Relaxed structures: Fm-3m LiF(100) on Fd-3m ZnAl2O4(100)

4 cells of LiF(100) on 1 of ZnAl2O4(100), with [01-1] along [011]; the film is strained by +1.6% and +1.6% in the plane and −0.8% along its normal. The learned potential PET-MAD placed the film on the substrate, for up to three pairs of terminations. DFT then relaxed up to 6 Å on each side of the interface, with the rest of the substrate held and the rest of the film rigid, and the same atoms of each slab alone.

The interface (18 Al, 36 F, 36 Li, 36 O and 9 Zn atoms), relaxed in r2SCAN+rVV10:
135
Lattice="5.7 0 0 0 5.7 0 0 0 50.4" pbc="T T F"
O 1.256 3.025 6.891
O 4.095 4.468 7.4
Al 5.627 3.745 7.566
Zn 2.728 3.066 8.032
O 5.605 1.133 9.069
Al 4.187 5.597 9.128
O 2.794 1.261 9.212
O 0.087 4.39 9.225
Al 1.339 0.062 9.439
O 2.712 4.457 9.456
Zn 5.699 2.673 10.276
O 4.083 0.008 11.132
O 1.557 0.072 11.243
Al 2.865 1.448 11.257
Al 2.824 4.289 11.294
O 1.567 2.847 11.402
O 4.112 2.855 11.384
Zn 5.629 0.003 12.303
O 2.85 1.587 13.184
O 2.85 4.113 13.184
Al 1.425 2.85 13.299
Al 4.275 2.85 13.299
O 0 1.587 13.413
O 0 4.113 13.413
Zn 2.85 0 14.306
O 1.263 2.85 15.199
O 4.437 2.85 15.199
Al 0 1.425 15.314
Al 0 4.275 15.314
O 1.263 0 15.428
O 4.437 0 15.428
Zn 2.85 2.85 16.322
O 0 1.263 17.215
O 0 4.437 17.215
Al 1.425 0 17.329
Al 4.275 0 17.329
O 2.85 1.263 17.444
O 2.85 4.437 17.444
Zn 0 2.85 18.337
O 1.587 0 19.23
O 4.113 0 19.23
Al 2.85 1.425 19.344
Al 2.85 4.275 19.344
O 1.587 2.85 19.459
O 4.113 2.85 19.459
Zn 5.699 0 20.321
O 2.847 1.573 21.264
O 2.848 4.127 21.265
O 0.026 1.592 21.416
Al 4.265 2.849 21.356
Al 1.445 2.85 21.367
O 0.025 4.107 21.416
Zn 2.872 0 22.471
Al 5.664 1.399 23.253
O 1.209 2.85 23.296
O 4.456 2.849 23.255
Al 5.663 4.301 23.255
O 4.548 0.001 23.367
O 1.234 5.699 23.684
Zn 2.864 2.846 24.527
Al 2.063 5.696 25.375
O 2.916 1.402 25.639
O 2.937 4.3 25.625
F 0.748 5.687 26.543
Li 3.033 1.583 27.501
Li 3.017 4.081 27.485
Li 5.613 1.451 27.686
F 1.393 2.848 27.727
Li 5.595 4.248 27.684
F 4.362 2.841 27.785
F 4.183 5.69 27.824
Li 1.437 2.844 29.625
F 0.044 1.372 29.666
F 2.817 1.406 29.688
Li 4.263 2.843 29.695
F 0.042 4.313 29.668
F 2.816 4.276 29.693
Li 4.235 5.69 29.671
Li 1.451 5.69 29.85
F 4.283 2.841 31.647
Li 0 1.421 31.659
Li 2.852 1.429 31.665
F 1.421 2.842 31.665
Li 0 4.263 31.66
Li 2.852 4.254 31.666
F 1.428 5.692 31.704
F 4.275 5.692 31.662
F 0.001 1.417 33.638
F 2.852 1.417 33.638
Li 1.427 2.842 33.638
Li 4.277 2.842 33.638
F 0.001 4.267 33.638
F 2.852 4.267 33.638
Li 1.427 5.692 33.638
Li 4.277 5.692 33.638
Li 0.001 1.417 35.605
Li 2.852 1.417 35.605
F 1.427 2.842 35.605
F 4.277 2.842 35.605
Li 0.001 4.267 35.605
Li 2.852 4.267 35.605
F 1.427 5.692 35.605
F 4.277 5.692 35.605
F 0.001 1.417 37.572
F 2.852 1.417 37.572
Li 1.427 2.842 37.572
Li 4.277 2.842 37.572
F 0.001 4.267 37.572
F 2.852 4.267 37.572
Li 1.427 5.692 37.572
Li 4.277 5.692 37.572
Li 0.001 1.417 39.539
Li 2.852 1.417 39.539
F 1.427 2.842 39.539
F 4.277 2.842 39.539
Li 0.001 4.267 39.539
Li 2.852 4.267 39.539
F 1.427 5.692 39.539
F 4.277 5.692 39.539
F 0.004 1.416 41.509
F 2.854 1.416 41.509
Li 1.431 2.844 41.521
Li 4.282 2.844 41.521
F 0.004 4.266 41.509
F 2.854 4.266 41.509
Li 1.431 5.694 41.521
Li 4.282 5.694 41.521
Li 0.003 1.415 43.437
Li 2.853 1.415 43.437
Li 0.003 4.265 43.437
Li 2.853 4.265 43.437
F 1.431 2.841 43.518
F 4.281 2.841 43.518
F 1.431 5.691 43.518
F 4.281 5.691 43.518

The strained slab of Fm-3m LiF(100) alone (36 F and 36 Li atoms), relaxed in r2SCAN+rVV10:
72
Lattice="5.7 0 0 0 5.7 0 0 0 30.24" pbc="T T F"
F 1.429 2.841 7.221
F 4.279 2.841 7.221
F 1.428 5.691 7.221
F 4.278 5.691 7.221
Li 0.001 1.417 7.28
Li 2.851 1.416 7.28
Li 0.003 4.266 7.281
Li 2.853 4.266 7.281
F 0.003 1.416 9.215
F 2.853 1.417 9.215
Li 1.425 2.839 9.202
Li 4.274 2.84 9.202
F 0.003 4.266 9.215
F 2.853 4.266 9.215
Li 1.425 5.69 9.203
Li 4.276 5.691 9.202
Li 2.849 1.417 11.184
Li 5.699 1.417 11.183
F 1.427 2.842 11.183
F 4.277 2.842 11.183
Li 2.85 4.267 11.184
Li 5.699 4.266 11.184
F 1.427 5.692 11.183
F 4.277 5.692 11.183
F 0.001 1.417 13.154
F 2.851 1.417 13.154
Li 1.426 2.842 13.154
Li 4.276 2.842 13.154
F 0.001 4.268 13.154
F 2.851 4.268 13.154
Li 1.426 5.692 13.154
Li 4.276 5.692 13.154
Li 0.001 1.417 15.122
Li 2.851 1.417 15.122
F 1.426 2.842 15.122
F 4.276 2.842 15.122
Li 0.001 4.268 15.122
Li 2.851 4.268 15.122
F 1.426 5.692 15.122
F 4.276 5.692 15.122
F 0.001 1.417 17.089
F 2.851 1.417 17.089
Li 1.426 2.842 17.089
Li 4.276 2.842 17.089
F 0.001 4.268 17.089
F 2.851 4.268 17.089
Li 1.426 5.692 17.089
Li 4.276 5.692 17.089
Li 0.001 1.417 19.056
Li 2.851 1.417 19.056
F 1.426 2.842 19.056
F 4.276 2.842 19.056
Li 0.001 4.268 19.056
Li 2.851 4.268 19.056
F 1.426 5.692 19.056
F 4.276 5.692 19.056
F 0.003 1.417 21.026
F 2.853 1.417 21.026
Li 1.431 2.845 21.038
Li 4.281 2.845 21.038
F 0.003 4.267 21.026
F 2.853 4.267 21.026
Li 1.431 5.695 21.038
Li 4.281 5.695 21.038
Li 0.002 1.416 22.954
Li 2.852 1.416 22.954
F 1.43 2.842 23.035
F 4.28 2.842 23.035
Li 0.002 4.266 22.954
Li 2.852 4.266 22.954
F 1.43 5.692 23.035
F 4.28 5.692 23.035

The interface (18 Al, 36 F, 36 Li, 36 O and 9 Zn atoms), relaxed in r2SCAN+rVV10:
135
Lattice="5.7 0 0 0 5.7 0 0 0 50.4" pbc="T T F"
O 1.222 3.282 6.879
O 4.199 5.044 7.37
Al 5.586 4.091 7.46
Zn 2.373 2.898 8.266
Al 4.188 5.674 9.093
O 5.65 1.139 9.173
O 0.074 4.367 9.234
O 2.756 1.27 9.3
Al 1.321 0.015 9.52
O 2.735 4.435 9.46
Zn 5.686 2.701 10.301
O 4.08 0.008 11.163
O 1.575 0.033 11.307
Al 2.866 1.433 11.325
Al 2.852 4.278 11.325
O 1.579 2.838 11.433
O 4.114 2.848 11.425
Zn 5.621 0 12.339
O 2.85 1.587 13.224
O 2.85 4.113 13.224
Al 1.425 2.85 13.338
Al 4.275 2.85 13.338
O 0 1.587 13.453
O 0 4.113 13.453
Zn 2.85 0 14.346
O 1.263 2.85 15.239
O 4.437 2.85 15.239
Al 0 1.425 15.354
Al 0 4.275 15.354
O 1.263 0 15.468
O 4.437 0 15.468
Zn 2.85 2.85 16.361
O 0 1.263 17.254
O 0 4.437 17.254
Al 1.425 0 17.369
Al 4.275 0 17.369
O 2.85 1.263 17.483
O 2.85 4.437 17.483
Zn 0 2.85 18.377
O 1.587 0 19.27
O 4.113 0 19.27
Al 2.85 1.425 19.384
Al 2.85 4.275 19.384
O 1.587 2.85 19.499
O 4.113 2.85 19.499
Zn 5.698 5.625 20.383
O 2.856 1.576 21.297
O 2.852 4.114 21.3
O 5.697 1.577 21.411
Al 1.427 2.858 21.398
Al 4.277 2.861 21.393
O 0.002 4.086 21.558
Zn 2.913 5.672 22.462
Al 0.001 1.316 23.201
O 1.263 2.747 23.279
O 4.442 2.765 23.355
O 4.529 5.687 23.487
O 1.288 0.029 23.608
Al 5.686 4.223 23.605
Zn 2.862 2.268 24.308
O 0.348 4.228 25.378
Al 1.458 5.541 25.525
O 2.501 1.177 25.708
Li 5.609 3.94 27.295
F 1.435 5.377 27.374
Li 2.881 1.294 27.576
F 4.239 2.647 27.729
F 4.282 5.47 27.73
F 1.351 2.625 27.813
Li 5.575 1.294 27.862
Li 2.87 3.97 27.868
F 2.804 1.175 29.683
F 5.677 1.178 29.724
Li 1.371 2.636 29.706
Li 4.26 2.65 29.728
F 2.808 4.067 29.725
Li 4.263 5.458 29.676
F 5.679 4.068 29.758
Li 1.382 5.46 29.794
Li 2.823 1.198 31.676
Li 5.664 1.198 31.704
F 1.397 2.62 31.692
F 4.24 2.621 31.685
Li 2.823 4.05 31.704
Li 5.665 4.051 31.693
F 1.398 5.477 31.708
F 4.24 5.477 31.695
F 2.819 1.199 33.664
F 5.669 1.199 33.664
Li 1.394 2.624 33.664
Li 4.244 2.624 33.664
F 2.819 4.049 33.664
F 5.669 4.049 33.664
Li 1.394 5.474 33.664
Li 4.244 5.474 33.664
Li 2.819 1.199 35.631
Li 5.669 1.199 35.631
F 1.394 2.624 35.631
F 4.244 2.624 35.631
Li 2.819 4.049 35.631
Li 5.669 4.049 35.631
F 1.394 5.474 35.631
F 4.244 5.474 35.631
F 2.819 1.199 37.599
F 5.669 1.199 37.599
Li 1.394 2.624 37.599
Li 4.244 2.624 37.599
F 2.819 4.049 37.599
F 5.669 4.049 37.599
Li 1.394 5.474 37.599
Li 4.244 5.474 37.599
Li 2.819 1.199 39.566
Li 5.669 1.199 39.566
F 1.394 2.624 39.566
F 4.244 2.624 39.566
Li 2.819 4.049 39.566
Li 5.669 4.049 39.566
F 1.394 5.474 39.566
F 4.244 5.474 39.566
F 2.822 1.198 41.535
F 5.672 1.198 41.535
Li 1.399 2.626 41.547
Li 4.249 2.626 41.547
F 2.822 4.048 41.535
F 5.672 4.048 41.535
Li 1.399 5.476 41.547
Li 4.249 5.476 41.547
Li 2.82 1.197 43.464
Li 5.67 1.197 43.464
F 1.399 2.623 43.544
F 4.249 2.623 43.544
Li 2.82 4.047 43.464
Li 5.67 4.047 43.464
F 1.399 5.473 43.544
F 4.249 5.473 43.544
